Relaxed crystal structures

Li4Sn3O8 (C2/m), relaxed in r2SCAN:
{"group": "C2/m", "cell": {"a": 10.581, "b": 6.283, "c": 6.317, "beta": 128.45}, "sites": [["Li", "2a", 0, 0, 0], ["Li", "2d", 0, 0.5, 0.5], ["Li", "4f", 0.25, 0.25, 0.5], ["Sn", "2b", 0, 0.5, 0], ["Sn", "4e", 0.25, 0.25, 0], ["O", "4i", 0.2522, 0, 0.2187], ["O", "4i", 0.7504, 0, 0.2331], ["O", "8j", 0.9961, 0.2697, 0.2246]]}

HfSn2O6 (P-31m), relaxed in r2SCAN:
{"group": "P-31m", "cell": {"a": 5.255, "c": 4.55}, "sites": [["Hf", "1a", 0, 0, 0], ["Sn", "2d", "1/3", "2/3", 0.5], ["O", "6k", 0.3342, 0, 0.2582]]}

Hf2Sn3O10 (C2/m), relaxed in r2SCAN:
{"group": "C2/m", "cell": {"a": 5.11, "b": 15.473, "c": 4.631, "beta": 90.39}, "sites": [["Sn", "2a", 0, 0, 0], ["Sn", "4g", 0, 0.1982, 0], ["Hf", "4h", 0, 0.3949, 0.5], ["O", "4i", 0.3247, 0, 0.2862], ["O", "8j", 0.8292, 0.0997, 0.2272], ["O", "8j", 0.3349, 0.2028, 0.2422]]}

Hf2Sn3O10 (C2/m), relaxed in r2SCAN:
{"group": "C2/m", "cell": {"a": 5.156, "b": 15.584, "c": 4.529, "beta": 90.36}, "sites": [["Sn", "2a", 0, 0, 0], ["Hf", "4g", 0, 0.1979, 0], ["Sn", "4h", 0, 0.3963, 0.5], ["O", "4i", 0.3276, 0, 0.2789], ["O", "8j", 0.8278, 0.0997, 0.2303], ["O", "8j", 0.3379, 0.2017, 0.2463]]}

HfSn2O6 (P2), relaxed in r2SCAN:
{"group": "P2", "cell": {"a": 5.181, "b": 9.028, "c": 4.662, "beta": 90.18}, "sites": [["Hf", "1a", 0, 0.98, 0], ["Sn", "1c", 0.5, 0.1802, 0], ["Sn", "1b", 0, 0.3159, 0.5], ["Hf", "1c", 0.5, 0.5238, 0], ["Sn", "1b", 0, 0.6592, 0.5], ["Sn", "1d", 0.5, 0.8573, 0.5], ["O", "2e", 0.334, 0.0082, 0.2326], ["O", "2e", 0.8332, 0.1575, 0.2418], ["O", "2e", 0.3261, 0.3437, 0.2292], ["O", "2e", 0.828, 0.4953, 0.2717], ["O", "2e", 0.3322, 0.6826, 0.259], ["O", "2e", 0.8307, 0.8304, 0.2702]]}

MgSnO3 (P-31c), relaxed in r2SCAN:
{"group": "P-31c", "cell": {"a": 5.26, "c": 9.681}, "sites": [["Sn", "2a", 0, 0, 0.25], ["Sn", "2c", "1/3", "2/3", 0.25], ["Mg", "4f", "1/3", "2/3", 0.9521], ["O", "12i", 0.3163, 0.974, 0.1278]]}

Zr2Sn3O10 (C2/m), relaxed in r2SCAN:
{"group": "C2/m", "cell": {"a": 5.123, "b": 15.519, "c": 4.662, "beta": 90.47}, "sites": [["Sn", "2a", 0, 0, 0], ["Sn", "4g", 0, 0.1981, 0], ["Zr", "4h", 0, 0.3946, 0.5], ["O", "4i", 0.3238, 0, 0.2865], ["O", "8j", 0.8305, 0.0995, 0.2255], ["O", "8j", 0.3343, 0.2036, 0.2408]]}
